Relaxed point defects in AgP15 (P-1)

Each is one defect in a periodic cell, named by the atoms that it adds and removes. Nearby atoms may have rearranged, and its site needn't be the most stable one. Unless it was free, the lattice is the bulk crystal's, which may come from another functional.

One Ag vacancy (Ag3P60, charge +1), relaxed in r2SCAN+rVV10:
63
Lattice="4.4186 8.6875 -0.0237 -1.6362 -2.6123 10.7574 9.5523 -8.5548 -0.1244" pbc="T T T"
P 8.496 -1.643 0.722
P 5.934 7 0.714
P 9.811 1.294 0.939
P 6.901 -4.512 0.957
P 2.809 1.288 0.964
P 4.292 4.156 0.975
P 6.588 -2.412 1.477
P 7.935 0.329 1.508
P 4.042 6.252 1.535
P 0.981 0.266 1.589
P 9.384 3.347 1.625
P 2.421 3.294 1.811
P 3.133 -2.501 2.164
P 10.083 -2.431 2.21
P 4.41 0.446 2.296
P 5.902 3.369 2.32
P 8.419 -5.296 2.423
P 11.354 0.525 2.385
P 7.084 -2.285 3.647
P 6.408 5.06 3.628
P 8.91 -3.566 3.674
P 3.341 -0.897 3.653
P 10.247 -0.82 3.697
P 8.074 -0.18 3.678
P 4.76 2.097 3.717
P 4.603 6.375 3.69
P 7.192 -6.493 3.821
P 5.2 -5.612 3.791
P 1.199 -0.188 3.764
P 2.753 2.95 3.92
Ag 5.535 -3.626 5.242
Ag 6.724 1.183 5.308
Ag 3.073 5.014 5.304
P 9.524 -5.662 6.714
P 7.067 3.205 6.707
P 6.002 -7.565 6.941
P 7.596 -4.628 6.857
P 4.231 -2.283 6.922
P 11.251 -2.237 6.909
P 2.053 -1.65 6.944
P 9.067 -1.63 6.886
P 5.217 -0.18 6.935
P 5.054 4.062 6.88
P 7.858 -8.824 6.951
P 3.39 1.105 6.96
P 7.964 -2.941 8.243
P 6.41 -5.855 8.26
P 0.979 -2.971 8.318
P 3.893 2.797 8.267
P 2.239 -0.041 8.43
P 9.216 -0.007 8.354
P 9.893 -5.787 8.831
P 2.958 -5.827 8.852
P 8.272 -8.711 9.141
P 4.413 -2.799 9.087
P 11.373 -2.752 9.077
P 5.755 -0.079 9.092
P 9.516 -3.758 9.628
P 5.491 2.016 9.635
P 7.998 -6.614 9.669
P 2.567 -3.811 9.669
P 6.36 -9.476 9.893
P 3.851 -0.832 9.89

One Ag vacancy (Ag3P60, charge -1), loosely relaxed in r2SCAN+rVV10:
63
Lattice="4.4186 8.6875 -0.0237 -1.6362 -2.6123 10.7574 9.5523 -8.5548 -0.1244" pbc="T T T"
P 8.497 -1.592 0.708
P 5.935 7.003 0.697
P 9.808 1.366 0.934
P 6.864 -4.465 0.98
P 2.794 1.314 0.964
P 4.266 4.158 0.995
P 6.601 -2.363 1.509
P 7.951 0.376 1.523
P 0.995 0.26 1.617
P 4.057 6.256 1.562
P 9.366 3.394 1.685
P 2.404 3.302 1.854
P 3.146 -2.514 2.107
P 10.09 -2.388 2.164
P 4.415 0.469 2.27
P 5.882 3.357 2.321
P 8.382 -5.256 2.433
P 11.359 0.59 2.374
P 8.93 -3.516 3.649
P 3.362 -0.912 3.602
P 6.431 5.057 3.598
P 7.119 -2.226 3.671
P 10.266 -0.785 3.665
P 8.097 -0.127 3.695
P 4.718 2.103 3.722
P 4.646 6.383 3.707
P 7.12 -6.429 3.83
P 5.117 -5.591 3.848
P 1.236 -0.196 3.786
P 2.714 2.94 3.959
Ag 5.706 -3.631 5.294
Ag 6.62 1.158 5.317
Ag 3.148 5.015 5.32
P 9.541 -5.653 6.655
P 7.082 3.187 6.705
P 7.859 -8.831 6.916
P 6.011 -7.561 6.939
P 7.639 -4.642 6.858
P 4.205 -2.347 6.907
P 11.247 -2.249 6.882
P 9.065 -1.637 6.891
P 5.183 -0.236 6.923
P 5.075 4.02 6.892
P 2.031 -1.688 6.967
P 3.369 1.059 6.978
P 6.415 -5.851 8.262
P 0.975 -3.02 8.344
P 7.964 -2.95 8.251
P 3.892 2.758 8.273
P 9.224 -0.008 8.351
P 2.232 -0.086 8.46
P 2.949 -5.865 8.841
P 9.877 -5.794 8.76
P 11.366 -2.758 9.05
P 8.271 -8.703 9.106
P 4.403 -2.848 9.075
P 5.743 -0.121 9.074
P 9.52 -3.781 9.621
P 5.486 1.972 9.631
P 8.003 -6.605 9.655
P 2.567 -3.862 9.692
P 6.371 -9.481 9.877
P 3.855 -0.883 9.894

One interstitial Ag atom (Ag5P60, charge +1), relaxed in r2SCAN+rVV10:
65
Lattice="4.4186 8.6875 -0.0237 -1.6362 -2.6123 10.7574 9.5523 -8.5548 -0.1244" pbc="T T T"
P 1.478 -1.598 0.705
P 8.461 -1.581 0.664
P 6.834 -4.442 0.902
P 2.783 1.371 0.929
P 9.733 1.385 0.854
P 4.297 4.234 0.893
P 6.573 -2.35 1.467
P 7.903 0.379 1.489
P 4.031 6.308 1.534
P 0.956 0.356 1.574
P 2.422 3.397 1.725
P 9.366 3.401 1.685
P 3.142 -2.427 2.065
P 10.063 -2.377 2.119
P 4.4 0.541 2.232
P 11.323 0.547 2.202
P 5.96 3.434 2.183
P 8.412 -5.218 2.283
P 6.464 5.095 3.537
P 7.18 -6.469 3.622
P 8.904 -3.518 3.587
P 7.091 -2.223 3.631
P 3.391 -0.853 3.582
P 10.256 -0.763 3.596
P 4.833 2.201 3.616
P 1.238 -0.19 3.712
P 8.082 -0.116 3.661
P 4.647 6.398 3.686
P 5.184 -5.637 3.834
P 2.94 3.259 3.82
Ag 5.63 -3.6 5.217
Ag 8.742 -7.417 5.319
Ag 6.606 1.188 5.29
Ag 1.84 1.725 5.317
Ag 3.214 5.179 5.409
P 9.633 -5.423 6.639
P 7.03 3.23 6.659
P 7.59 -4.607 6.788
P 11.13 -2.277 6.842
P 7.646 -8.876 6.923
P 4.179 -2.327 6.894
P 8.956 -1.613 6.907
P 5.172 -0.214 6.893
P 5.027 4.054 6.927
P 5.85 -7.567 6.962
P 2.013 -1.667 6.997
P 3.373 1.081 7.127
P 6.427 -5.847 8.201
P 7.909 -2.983 8.245
P 0.963 -2.996 8.381
P 9.146 -0.029 8.429
P 3.899 2.809 8.372
P 2.223 -0.111 8.546
P 2.96 -5.84 8.781
P 9.906 -5.813 8.753
P 11.333 -2.779 9.009
P 5.757 -0.109 9.038
P 8.239 -8.74 9.054
P 4.418 -2.845 9.056
P 8.015 -6.632 9.57
P 9.504 -3.814 9.603
P 5.542 1.98 9.642
P 2.583 -3.856 9.68
P 3.892 -0.891 9.909
P 10.771 -0.824 9.853

One interstitial Ag atom (Ag5P60, charge -1), loosely relaxed in r2SCAN+rVV10:
65
Lattice="4.4186 8.6875 -0.0237 -1.6362 -2.6123 10.7574 9.5523 -8.5548 -0.1244" pbc="T T T"
P 8.535 -1.561 0.68
P 5.883 7.002 0.727
P 2.848 1.241 0.925
P 9.768 1.462 0.887
P 6.873 -4.411 0.954
P 4.424 4.083 0.952
P 3.994 6.203 1.429
P 6.648 -2.324 1.529
P 0.963 0.321 1.504
P 7.935 0.407 1.464
P 2.568 3.251 1.793
P 9.409 3.455 1.776
P 10.18 -2.349 2.068
P 11.406 0.569 2.122
P 8.515 -5.226 2.234
P 6.079 3.139 2.189
P 3.042 -2.581 2.252
P 4.37 0.264 2.283
P 9.053 -3.522 3.521
P 7.35 -6.504 3.61
P 10.374 -0.739 3.572
P 8.186 -0.091 3.638
P 4.878 1.926 3.608
P 6.636 4.672 3.634
P 3.939 6.982 3.551
P 7.231 -2.212 3.672
P 3.209 -0.95 3.705
P 1.047 -0.192 3.669
P 5.361 -5.646 3.891
P 2.924 2.891 3.894
Ag 4.293 4.903 4.745
Ag 9.133 -7.519 5.201
Ag 11.022 -4.064 5.223
Ag 5.764 -3.594 5.258
Ag 6.659 1.141 5.305
P 9.565 -5.561 6.675
P 7.159 3.134 6.741
P 7.714 -8.802 6.886
P 7.628 -4.57 6.886
P 4.253 -2.367 6.913
P 11.085 -2.168 6.87
P 2.074 -1.728 6.93
P 5.24 -0.266 6.94
P 3.431 1.034 6.944
P 5.163 3.983 6.884
P 5.909 -7.498 7.023
P 8.953 -1.501 7.006
P 3.926 2.748 8.234
P 6.485 -5.814 8.307
P 0.993 -3.037 8.315
P 7.968 -2.937 8.329
P 2.259 -0.109 8.405
P 9.221 0.062 8.533
P 9.989 -5.791 8.785
P 2.957 -5.876 8.897
P 8.337 -8.721 9.028
P 11.408 -2.733 8.998
P 4.402 -2.857 9.092
P 5.732 -0.127 9.111
P 8.118 -6.631 9.624
P 9.592 -3.778 9.624
P 2.558 -3.863 9.7
P 5.475 1.975 9.651
P 6.459 -9.469 9.902
P 3.824 -0.889 9.895

One interstitial Ag atom (Ag5P60, charge -3), loosely relaxed in r2SCAN+rVV10:
65
Lattice="4.4186 8.6875 -0.0237 -1.6362 -2.6123 10.7574 9.5523 -8.5548 -0.1244" pbc="T T T"
P 1.57 -1.65 0.718
P 8.418 -1.6 0.667
P 9.814 1.318 0.828
P 7.003 -4.547 0.902
P 2.774 1.381 0.931
P 4.294 4.191 0.978
P 6.543 -2.423 1.38
P 7.922 0.41 1.422
P 0.948 0.32 1.512
P 4.073 6.292 1.497
P 9.555 3.324 1.713
P 2.413 3.37 1.834
P 9.999 -2.475 2.145
P 8.643 -5.491 2.17
P 3.176 -2.452 2.155
P 11.332 0.344 2.189
P 4.411 0.467 2.16
P 5.922 3.407 2.293
P 9.064 -3.842 3.541
P 6.482 -1.625 3.486
P 7.39 -6.689 3.558
P 10.179 -0.862 3.62
P 3.377 -0.824 3.63
P 8.006 -0.109 3.586
P 4.784 2.073 3.638
P 6.439 5.099 3.604
P 4.64 6.41 3.633
P 1.176 -0.17 3.691
P 5.473 -5.682 3.849
P 2.786 2.905 3.916
Ag 6.68 -3.695 4.757
Ag 9.157 -7.503 5.213
Ag 3.359 4.933 5.175
Ag 6.633 1.174 5.328
Ag 10.152 -3.198 5.792
P 9.442 -5.476 6.693
P 7.156 3.155 6.758
P 7.836 -8.826 6.947
P 5.898 -7.663 6.933
P 7.437 -4.614 6.944
P 4.153 -2.336 6.925
P 8.494 -1.584 6.903
P 5.146 -0.222 6.922
P 5.176 4.008 6.905
P 12.059 -2.253 6.979
P 2.014 -1.641 7.039
P 3.334 1.093 7.02
P 6.293 -5.94 8.249
P 3.926 2.79 8.277
P 0.994 -3.035 8.398
P 7.69 -2.959 8.386
P 9.157 -0.117 8.371
P 2.208 -0.033 8.53
P 9.817 -5.743 8.813
P 2.999 -5.911 8.902
P 8.288 -8.676 9.118
P 4.401 -2.821 9.1
P 11.394 -2.846 9.069
P 5.729 -0.121 9.071
P 9.436 -3.735 9.6
P 5.504 1.972 9.645
P 7.939 -6.594 9.651
P 2.585 -3.879 9.706
P 10.83 -0.88 9.813
P 3.838 -0.865 9.923

One interstitial Ag atom (Ag5P60, charge -2, atomic moments summing to 0.5 μB), loosely relaxed in r2SCAN+rVV10:
65
Lattice="4.4186 8.6875 -0.0237 -1.6362 -2.6123 10.7574 9.5523 -8.5548 -0.1244" pbc="T T T"
P 8.441 -1.603 0.64
P 1.567 -1.651 0.725
P 9.807 1.335 0.823
P 6.975 -4.54 0.888
P 2.787 1.37 0.945
P 4.307 4.181 0.985
P 6.561 -2.416 1.358
P 7.929 0.399 1.405
P 0.964 0.312 1.531
P 4.081 6.279 1.512
P 9.533 3.332 1.721
P 2.427 3.362 1.837
P 10.01 -2.46 2.128
P 8.609 -5.449 2.173
P 3.183 -2.452 2.158
P 11.338 0.365 2.165
P 4.42 0.473 2.193
P 5.931 3.397 2.308
P 9.044 -3.798 3.524
P 6.532 -1.67 3.477
P 7.383 -6.679 3.562
P 3.375 -0.829 3.639
P 10.197 -0.85 3.6
P 8.01 -0.104 3.573
P 6.458 5.093 3.609
P 4.653 6.399 3.65
P 1.186 -0.179 3.709
P 4.785 2.081 3.663
P 5.454 -5.697 3.854
P 2.786 2.912 3.929
Ag 6.62 -3.703 4.805
Ag 9.16 -7.516 5.211
Ag 3.365 4.941 5.198
Ag 6.638 1.162 5.334
Ag 10.105 -3.217 5.709
P 9.443 -5.496 6.697
P 7.165 3.154 6.757
P 5.922 -7.667 6.929
P 4.15 -2.328 6.894
P 8.531 -1.595 6.917
P 5.137 -0.213 6.916
P 5.181 4.002 6.89
P 7.849 -8.847 6.971
P 7.453 -4.625 6.95
P 11.945 -2.278 6.978
P 2.008 -1.638 7.024
P 3.328 1.091 7.015
P 6.306 -5.951 8.259
P 3.917 2.799 8.259
P 0.988 -3.034 8.37
P 7.733 -2.969 8.395
P 9.167 -0.097 8.368
P 2.206 -0.04 8.527
P 9.839 -5.761 8.814
P 2.979 -5.893 8.907
P 8.28 -8.692 9.143
P 4.392 -2.816 9.065
P 11.385 -2.814 9.094
P 5.72 -0.104 9.066
P 7.954 -6.602 9.65
P 9.466 -3.753 9.613
P 5.483 1.987 9.643
P 2.577 -3.857 9.698
P 10.798 -0.853 9.84
P 3.841 -0.865 9.913

One interstitial P atom (Ag4P61, charge +1), loosely relaxed in r2SCAN+rVV10:
65
Lattice="4.4186 8.6875 -0.0237 -1.6362 -2.6123 10.7574 9.5523 -8.5548 -0.1244" pbc="T T T"
P 8.61 -1.581 0.576
P 1.569 -1.618 0.815
P 9.81 1.527 0.877
P 6.869 -4.413 0.962
P 2.887 1.336 1.01
P 4.4 4.208 1.056
P 6.688 -2.283 1.386
P 8.023 0.397 1.387
P 1.067 0.327 1.689
P 4.163 6.273 1.714
P 11.491 0.427 1.919
P 2.529 3.343 1.861
P 5.134 -5.289 2.037
P 8.623 -5.121 2.142
P 3.281 -2.416 2.128
P 10.166 -2.389 2.084
P 4.519 0.502 2.309
P 6.02 3.35 2.341
P 7.793 -6.747 3.368
P 10.424 -0.74 3.472
P 8.247 -0.07 3.532
P 8.951 -3.461 3.577
P 7.175 -2.08 3.557
P 6.638 5.059 3.586
P 3.518 -0.869 3.683
P 1.362 -0.222 3.84
P 4.823 2.136 3.753
P 4.821 6.349 3.838
P 5.812 -6.103 4.011
P 2.817 2.968 3.973
P 6.284 -4.274 5.1
Ag 6.635 1.02 5.246
Ag 9.26 -7.632 5.258
Ag 3.275 4.991 5.346
Ag 3.822 -4.051 5.53
P 9.604 -5.537 6.535
P 11.192 -2.324 6.731
P 9.013 -1.671 6.707
P 7.734 -8.903 6.816
P 7.555 -4.832 6.784
P 6.91 3.008 6.796
P 5.901 -7.63 6.897
P 5.076 -0.118 7.006
P 5.002 4.055 7.042
P 3.991 -2.13 7.061
P 1.877 -1.487 7.226
P 3.27 1.193 7.199
P 7.838 -2.969 8.018
P 6.386 -5.99 8.276
P 9.155 -0.115 8.286
P 0.941 -2.994 8.503
P 3.87 2.85 8.495
P 9.847 -5.807 8.663
P 2.199 0.06 8.758
P 2.973 -5.836 8.925
P 11.293 -2.835 8.905
P 8.283 -8.817 8.974
P 4.383 -2.745 9.147
P 5.737 -0.062 9.144
P 9.392 -3.787 9.437
P 8.028 -6.725 9.567
P 10.793 -0.874 9.738
P 2.59 -3.824 9.763
P 5.538 2.016 9.769
P 3.879 -0.803 10.058

One interstitial P atom (Ag4P61, charge +3), loosely relaxed in r2SCAN+rVV10:
65
Lattice="4.4186 8.6875 -0.0237 -1.6362 -2.6123 10.7574 9.5523 -8.5548 -0.1244" pbc="T T T"
P 8.444 -1.62 0.705
P 5.915 6.99 0.781
P 6.788 -4.477 0.935
P 9.74 1.333 0.88
P 2.73 1.329 1.135
P 4.203 4.133 1.092
P 6.517 -2.365 1.459
P 7.892 0.347 1.503
P 4.024 6.231 1.643
P 0.92 0.243 1.688
P 9.343 3.335 1.736
P 2.376 3.314 2.029
P 3.132 -2.495 2.23
P 10.025 -2.426 2.183
P 11.321 0.473 2.23
P 8.366 -5.269 2.285
P 5.916 3.344 2.339
P 4.381 0.417 2.381
P 8.712 -3.509 3.588
P 6.914 -2.159 3.643
P 10.227 -0.809 3.645
P 7.206 -6.552 3.66
P 8.068 -0.125 3.676
P 6.462 4.999 3.686
P 3.34 -0.925 3.764
P 1.149 -0.314 3.833
P 4.977 1.99 3.797
P 4.642 6.282 3.778
P 5.201 -5.712 3.876
P 2.926 2.896 4.128
P 10.429 -4.754 4.794
Ag 9.021 -7.72 5.135
Ag 5.495 -3.672 5.255
Ag 3.022 5.074 5.395
Ag 6.778 1.115 5.477
P 9.439 -5.682 6.56
P 7.533 -4.551 6.793
P 7.138 3.172 6.832
P 11.236 -2.16 6.933
P 9.05 -1.562 6.915
P 5.117 4.009 6.917
P 7.735 -8.797 6.95
P 5.913 -7.511 6.995
P 4.227 -2.341 6.992
P 2.057 -1.693 6.985
P 5.243 -0.24 7.024
P 3.426 1.046 6.999
P 7.995 -2.942 8.234
P 6.494 -5.815 8.272
P 0.954 -3.002 8.344
P 3.897 2.772 8.272
P 2.23 -0.074 8.455
P 9.208 0.016 8.455
P 10.092 -5.751 8.718
P 2.903 -5.831 8.983
P 8.36 -8.71 9.069
P 11.441 -2.707 9.08
P 4.378 -2.831 9.164
P 5.709 -0.098 9.196
P 8.216 -6.588 9.541
P 9.602 -3.784 9.564
P 5.421 2.003 9.724
P 2.508 -3.797 9.76
P 6.435 -9.429 9.91
P 3.803 -0.867 9.956

One interstitial P atom (Ag4P61, charge -1), loosely relaxed in r2SCAN+rVV10:
65
Lattice="4.4186 8.6875 -0.0237 -1.6362 -2.6123 10.7574 9.5523 -8.5548 -0.1244" pbc="T T T"
P 8.33 -1.511 0.629
P 1.484 -1.636 0.845
P 6.712 -4.397 0.931
P 9.616 1.494 0.884
P 4.331 4.015 0.919
P 2.688 1.286 1.046
P 3.914 6.165 1.129
P 6.481 -2.31 1.508
P 7.788 0.445 1.482
P 0.891 0.258 1.794
P 9.278 3.465 1.822
P 2.422 3.302 1.882
P 9.988 -2.316 1.967
P 11.265 0.598 2.089
P 8.38 -5.192 2.196
P 3.087 -2.459 2.254
P 4.407 0.46 2.266
P 5.881 3.41 2.374
P 12.74 -2.069 2.967
P 8.947 -3.512 3.491
P 10.224 -0.737 3.519
P 7.27 -6.5 3.585
P 7.125 -2.229 3.636
P 8.048 -0.101 3.637
P 3.442 -0.851 3.714
P 4.747 2.075 3.725
P 6.475 5.036 3.742
P 5.275 -5.655 3.92
P 1.312 -0.184 3.949
P 2.76 2.881 3.981
P 4.864 6.49 4.392
Ag 9.127 -7.418 5.19
Ag 5.712 -3.596 5.272
Ag 6.578 1.151 5.311
Ag 3.064 4.78 5.553
P 9.589 -5.387 6.568
P 7.077 3.174 6.699
P 7.738 -8.821 6.831
P 7.59 -4.555 6.827
P 11.175 -2.237 6.799
P 5.926 -7.529 6.921
P 4.241 -2.328 6.933
P 9 -1.592 6.872
P 5.183 -0.211 6.971
P 5.075 3.999 6.977
P 2.087 -1.678 7.061
P 3.365 1.08 7.095
P 6.456 -5.84 8.225
P 7.954 -2.922 8.261
P 1.014 -3.029 8.408
P 9.207 0.001 8.373
P 3.949 2.749 8.404
P 2.28 -0.116 8.582
P 9.94 -5.772 8.662
P 2.999 -5.88 8.826
P 8.303 -8.722 8.984
P 11.381 -2.741 8.964
P 4.459 -2.878 9.087
P 5.77 -0.147 9.114
P 8.086 -6.624 9.544
P 9.552 -3.783 9.573
P 2.628 -3.891 9.715
P 5.579 1.948 9.708
P 6.414 -9.475 9.828
P 3.904 -0.939 9.97

One interstitial P atom (Ag4P61, charge -3), loosely relaxed in r2SCAN+rVV10:
65
Lattice="4.4186 8.6875 -0.0237 -1.6362 -2.6123 10.7574 9.5523 -8.5548 -0.1244" pbc="T T T"
P 1.795 -1.843 0.687
P 8.496 -1.571 0.669
P 4.501 4.044 0.821
P 6.823 -4.43 0.916
P 9.8 1.389 0.893
P 2.99 1.195 1.016
P 1.092 0.185 1.317
P 4.213 6.156 1.262
P 6.563 -2.317 1.432
P 7.938 0.397 1.485
P 2.548 3.293 1.517
P 9.311 3.437 1.62
P 10.073 -2.367 2.136
P 3.248 -2.482 2.214
P 11.333 0.593 2.317
P 8.35 -5.206 2.356
P 5.924 3.376 2.41
P 4.298 0.433 2.696
P 0.896 -0.208 3.524
P 4.544 6.345 3.484
P 8.87 -3.476 3.608
P 7.065 -2.181 3.592
P 10.251 -0.771 3.644
P 6.419 5.174 3.604
P 8.071 -0.099 3.656
P 2.583 3.166 3.711
P 7.113 -6.409 3.757
P 5.118 -5.578 3.779
P 4.603 2.3 3.794
P 2.999 -0.401 4.313
Ag 5.662 -3.595 5.185
Ag 3.183 5.06 5.288
Ag 6.542 1.137 5.36
Ag 9.42 -7.613 5.498
P 2.489 1.362 5.582
P 9.483 -5.33 6.53
P 6.997 3.163 6.744
P 11.206 -2.319 6.822
P 7.767 -8.864 6.851
P 5.968 -7.539 6.865
P 7.504 -4.509 6.881
P 4.308 -2.362 6.904
P 9.021 -1.648 6.855
P 5.569 -0.652 6.979
P 5.005 4.049 6.971
P 2.012 -1.704 7.086
P 3.628 0.935 7.309
P 6.423 -5.877 8.241
P 7.956 -2.892 8.327
P 9.233 -0.013 8.313
P 3.824 2.815 8.39
P 0.963 -3.022 8.46
P 9.934 -5.811 8.598
P 2.358 -0.221 8.688
P 2.878 -5.901 8.876
P 8.296 -8.763 8.998
P 11.412 -2.817 8.986
P 4.476 -3.022 9.051
P 5.891 -0.181 9.176
P 8.087 -6.654 9.513
P 9.569 -3.848 9.569
P 5.44 1.931 9.701
P 2.585 -3.904 9.756
P 10.793 -0.832 9.777
P 4.055 -1.081 9.979

One interstitial P atom (Ag4P61, charge +2, atomic moments summing to 0.5 μB), loosely relaxed in r2SCAN+rVV10:
65
Lattice="4.4186 8.6875 -0.0237 -1.6362 -2.6123 10.7574 9.5523 -8.5548 -0.1244" pbc="T T T"
P 8.42 -1.561 0.679
P 1.541 -1.624 0.837
P 6.844 -4.415 0.93
P 9.738 1.452 0.882
P 2.866 1.333 1.038
P 4.381 4.201 1.09
P 7.96 0.391 1.585
P 6.631 -2.377 1.672
P 1.062 0.312 1.736
P 4.144 6.265 1.747
P 8.664 -5.244 1.943
P 10.191 -2.39 1.906
P 11.486 0.414 1.889
P 2.543 3.316 1.947
P 5.108 -5.315 1.957
P 3.256 -2.439 2.124
P 4.525 0.472 2.285
P 6.034 3.341 2.333
P 7.826 -6.755 3.308
P 9.262 -3.687 3.397
P 10.521 -0.842 3.424
P 6.612 5.05 3.587
P 7.469 -2.401 3.746
P 3.544 -0.897 3.673
P 8.366 -0.141 3.692
P 4.89 2.081 3.746
P 5.857 -6.031 3.914
P 1.388 -0.245 3.876
P 4.811 6.339 3.868
P 2.889 2.911 4.043
P 6.197 -4.153 4.984
Ag 9.284 -7.621 5.261
Ag 6.636 1.002 5.324
Ag 3.301 4.964 5.383
Ag 3.75 -3.992 5.539
P 9.633 -5.46 6.423
P 7.602 -4.717 6.661
P 11.206 -2.313 6.74
P 9.043 -1.639 6.662
P 7.73 -8.882 6.793
P 5.894 -7.616 6.771
P 6.912 3.027 6.824
P 3.973 -2.115 7.119
P 5.06 -0.109 7.057
P 5 4.074 7.088
P 3.256 1.203 7.241
P 1.857 -1.473 7.282
P 7.82 -2.897 7.958
P 6.334 -5.904 8.068
P 9.12 -0.043 8.193
P 3.875 2.856 8.533
P 9.806 -5.738 8.561
P 0.924 -2.981 8.559
P 2.185 0.079 8.808
P 11.247 -2.771 8.937
P 8.216 -8.737 8.956
P 2.971 -5.821 8.958
P 4.367 -2.727 9.204
P 5.727 -0.055 9.194
P 7.958 -6.618 9.426
P 9.342 -3.748 9.399
P 10.71 -0.79 9.7
P 2.584 -3.82 9.812
P 5.542 2.024 9.808
P 3.865 -0.785 10.109

Ag in place of one P atom (Ag5P59, charge +2), relaxed in r2SCAN+rVV10:
64
Lattice="4.4186 8.6875 -0.0237 -1.6362 -2.6123 10.7574 9.5523 -8.5548 -0.1244" pbc="T T T"
P 5.932 6.963 0.739
P 8.554 -1.627 0.758
P 6.894 -4.462 0.996
P 2.77 1.293 1.029
P 9.847 1.331 0.955
P 4.219 4.111 1.049
P 7.979 0.34 1.536
P 6.652 -2.367 1.579
P 0.946 0.235 1.584
P 4.02 6.223 1.551
P 9.424 3.357 1.762
P 2.337 3.285 1.883
P 3.106 -2.525 2.232
P 10.161 -2.397 2.241
P 8.459 -5.279 2.366
P 4.36 0.458 2.4
P 11.394 0.529 2.374
P 5.811 3.327 2.429
P 8.943 -3.564 3.652
P 7.122 -2.235 3.741
P 3.3 -0.918 3.728
P 10.273 -0.78 3.724
P 1.129 -0.285 3.744
P 8.103 -0.126 3.723
P 6.355 5.037 3.69
P 4.546 6.321 3.707
P 7.242 -6.463 3.78
P 4.641 2.096 3.847
P 5.224 -5.642 3.917
P 2.578 2.877 4.012
Ag 9.078 -7.707 5.1
Ag 5.513 -3.585 5.314
Ag 2.98 4.965 5.323
Ag 6.658 1.146 5.39
Ag 9.809 -4.841 5.776
P 7.496 -4.447 6.777
P 11.206 -2.154 6.805
P 7.059 3.209 6.754
P 7.731 -8.779 6.863
P 5.925 -7.487 6.945
P 9.016 -1.514 6.93
P 5.048 4.031 6.944
P 4.234 -2.325 7.026
P 2.062 -1.686 7.022
P 5.22 -0.217 7.023
P 3.399 1.062 7.052
P 6.541 -5.813 8.205
P 10.081 -5.712 8.175
P 8.005 -2.889 8.284
P 0.982 -3.003 8.384
P 3.909 2.757 8.355
P 2.259 -0.089 8.524
P 9.252 0.06 8.452
P 2.96 -5.849 8.895
P 11.485 -2.689 8.934
P 8.394 -8.707 8.953
P 4.423 -2.848 9.182
P 5.763 -0.12 9.181
P 8.34 -6.561 9.316
P 9.718 -3.877 9.38
P 2.565 -3.849 9.748
P 5.512 1.98 9.712
P 6.49 -9.43 9.856
P 3.862 -0.882 9.984

Ag in place of one P atom (Ag5P59, charge -2), relaxed in r2SCAN+rVV10:
64
Lattice="4.4186 8.6875 -0.0237 -1.6362 -2.6123 10.7574 9.5523 -8.5548 -0.1244" pbc="T T T"
P 8.499 -1.575 0.659
P 5.906 7.019 0.712
P 6.8 -4.419 0.909
P 9.785 1.427 0.892
P 2.782 1.343 0.95
P 4.232 4.184 1.006
P 6.612 -2.332 1.513
P 0.955 0.304 1.55
P 7.965 0.389 1.514
P 4.011 6.285 1.57
P 9.367 3.418 1.77
P 2.371 3.323 1.857
P 10.108 -2.362 2.085
P 3.116 -2.458 2.157
P 8.4 -5.22 2.255
P 4.386 0.493 2.28
P 11.358 0.607 2.267
P 5.849 3.396 2.349
P 8.99 -3.546 3.554
P 3.338 -0.853 3.646
P 10.33 -0.781 3.615
P 6.407 5.089 3.636
P 7.253 -6.421 3.703
P 7.18 -2.24 3.663
P 1.185 -0.176 3.708
P 8.152 -0.137 3.682
P 4.708 2.115 3.743
P 4.607 6.395 3.71
P 5.235 -5.587 3.908
P 2.701 2.963 3.962
Ag 9.277 -7.405 5.11
Ag 5.744 -3.576 5.317
Ag 6.637 1.125 5.315
Ag 3.233 5.012 5.323
P 7.077 3.168 6.711
P 7.532 -4.588 6.846
P 9.155 -1.843 6.802
P 8.107 -8.549 6.906
P 6.192 -7.549 6.851
Ag 9.956 -5.298 6.885
P 11.016 -2.993 6.881
P 4.183 -2.326 6.888
P 5.171 -0.231 6.925
P 5.084 4.015 6.921
P 2 -1.65 7.037
P 3.348 1.069 7.048
P 9.382 -0.112 8.141
P 6.331 -5.8 8.203
P 7.849 -2.903 8.222
P 3.891 2.771 8.326
P 0.961 -3.025 8.385
P 2.245 -0.075 8.558
P 2.97 -5.885 8.846
P 4.429 -2.867 9.043
P 11.304 -2.892 9.031
P 8.347 -8.575 9.059
P 5.783 -0.118 9.065
P 9.803 -5.745 9.319
P 5.504 1.967 9.646
P 2.592 -3.872 9.685
P 10.892 -0.832 9.661
P 7.838 -6.544 9.773
P 9.381 -3.66 9.8
P 3.915 -0.909 9.911
